Relaxed surfaces of HfNi2Si3 (I4/mmm)

Miller indices refer to the conventional cell with roughly a = 3.8 Å, c = 23.3 Å. A slab's termination, or an adsorbate's site, needn't be the most stable one. Unless it was free, the lattice is the bulk crystal's, which may come from another functional.

A (001) slab with CO added as an adsorbate (CHf8Ni16OSi24), relaxed in RPBE with the first 28 atoms held:
50
Lattice="7.6245 0 0 0 7.6245 0 0 0 24.4583" pbc="T T F"
Si 1.906 0 6.084
Si 5.718 0 6.084
Si 0 1.906 6.084
Si 3.812 1.906 6.084
Si 1.906 3.812 6.084
Si 5.718 3.812 6.084
Si 0 5.718 6.084
Si 3.812 5.718 6.084
Ni 1.906 1.906 7.43
Ni 5.718 1.906 7.43
Ni 1.906 5.718 7.43
Ni 5.718 5.718 7.43
Hf 0 0 8.662
Hf 3.812 0 8.662
Hf 0 3.812 8.662
Hf 3.812 3.812 8.662
Si 1.906 1.906 9.656
Si 5.718 1.906 9.656
Si 1.906 5.718 9.656
Si 5.718 5.718 9.656
Ni 1.906 0 10.979
Ni 5.718 0 10.979
Ni 0 1.906 10.979
Ni 3.812 1.906 10.979
Ni 1.906 3.812 10.979
Ni 5.718 3.812 10.979
Ni 0 5.718 10.979
Ni 3.812 5.718 10.979
Si 3.811 3.813 12.219
Si 0.002 7.623 12.238
Si 3.807 0.002 12.383
Si 7.623 3.817 12.383
Hf 1.914 1.933 13.298
Hf 5.728 1.896 13.322
Hf 1.906 5.718 13.348
Hf 5.692 5.71 13.298
Ni 3.852 3.772 14.366
Ni 0.058 7.565 14.405
Ni 3.817 0.023 14.729
Ni 7.602 3.808 14.729
Si 1.823 0.138 15.827
Si 5.829 0.075 15.817
Si 7.549 1.795 15.816
Si 2.039 3.818 15.815
Si 3.807 5.586 15.814
Si 7.484 5.801 15.827
Si 5.573 3.837 15.948
Si 3.786 2.052 15.95
C 1.059 6.565 17.317
O 1.167 6.455 18.49

A (001) slab with CO added as an adsorbate (CHf8Ni16OSi24), relaxed in RPBE with the first 28 atoms held:
50
Lattice="7.6245 0 0 0 7.6245 0 0 0 24.4583" pbc="T T F"
Si 1.906 0 6.084
Si 5.718 0 6.084
Si 0 1.906 6.084
Si 3.812 1.906 6.084
Si 1.906 3.812 6.084
Si 5.718 3.812 6.084
Si 0 5.718 6.084
Si 3.812 5.718 6.084
Ni 1.906 1.906 7.43
Ni 5.718 1.906 7.43
Ni 1.906 5.718 7.43
Ni 5.718 5.718 7.43
Hf 0 0 8.662
Hf 3.812 0 8.662
Hf 0 3.812 8.662
Hf 3.812 3.812 8.662
Si 1.906 1.906 9.656
Si 5.718 1.906 9.656
Si 1.906 5.718 9.656
Si 5.718 5.718 9.656
Ni 1.906 0 10.979
Ni 5.718 0 10.979
Ni 0 1.906 10.979
Ni 3.812 1.906 10.979
Ni 1.906 3.812 10.979
Ni 5.718 3.812 10.979
Ni 0 5.718 10.979
Ni 3.812 5.718 10.979
Si 0.011 0.022 12.326
Si 0.005 3.792 12.279
Si 3.805 3.818 12.346
Si 3.802 7.62 12.303
Hf 5.766 5.71 13.168
Hf 1.917 1.931 13.276
Hf 5.672 1.887 13.313
Hf 1.872 5.724 13.376
Ni 7.583 3.667 14.488
Ni 3.819 7.583 14.534
Ni 0.039 0.135 14.59
Ni 3.81 3.804 14.636
Si 7.286 5.698 15.579
Si 4.528 5.734 15.672
Si 1.992 0.124 15.829
Si 1.859 3.941 15.762
Si 5.748 0.219 15.9
Si 5.774 3.592 15.932
Si 3.838 1.868 15.971
Si 0.184 1.967 16.104
C 1.264 5.537 16.551
O 1.918 6.567 17.152

A (001) slab with CO added as an adsorbate (CHf8Ni16OSi24), relaxed in RPBE with the first 28 atoms held:
50
Lattice="7.6245 0 0 0 7.6245 0 0 0 24.4583" pbc="T T F"
Si 1.906 0 6.084
Si 5.718 0 6.084
Si 0 1.906 6.084
Si 3.812 1.906 6.084
Si 1.906 3.812 6.084
Si 5.718 3.812 6.084
Si 0 5.718 6.084
Si 3.812 5.718 6.084
Ni 1.906 1.906 7.43
Ni 5.718 1.906 7.43
Ni 1.906 5.718 7.43
Ni 5.718 5.718 7.43
Hf 0 0 8.662
Hf 3.812 0 8.662
Hf 0 3.812 8.662
Hf 3.812 3.812 8.662
Si 1.906 1.906 9.656
Si 5.718 1.906 9.656
Si 1.906 5.718 9.656
Si 5.718 5.718 9.656
Ni 1.906 0 10.979
Ni 5.718 0 10.979
Ni 0 1.906 10.979
Ni 3.812 1.906 10.979
Ni 1.906 3.812 10.979
Ni 5.718 3.812 10.979
Ni 0 5.718 10.979
Ni 3.812 5.718 10.979
Si 0.004 0 12.307
Si 3.807 0.004 12.291
Si 0.004 3.812 12.307
Si 3.807 3.808 12.291
Hf 5.692 5.718 13.23
Hf 1.913 1.906 13.308
Hf 5.729 1.906 13.3
Hf 1.911 5.718 13.322
Ni 0.025 0.011 14.547
Ni 0.025 3.801 14.547
Ni 3.832 3.82 14.517
Ni 3.832 7.617 14.517
Si 7.455 5.718 15.703
Si 1.951 0.068 15.835
Si 1.951 3.744 15.835
Si 4.11 5.718 15.824
Si 5.729 0.095 15.86
Si 0.131 1.906 15.935
Si 3.82 1.906 15.873
Si 5.729 3.717 15.86
C 0.866 5.718 17.34
O 0.934 5.718 18.509
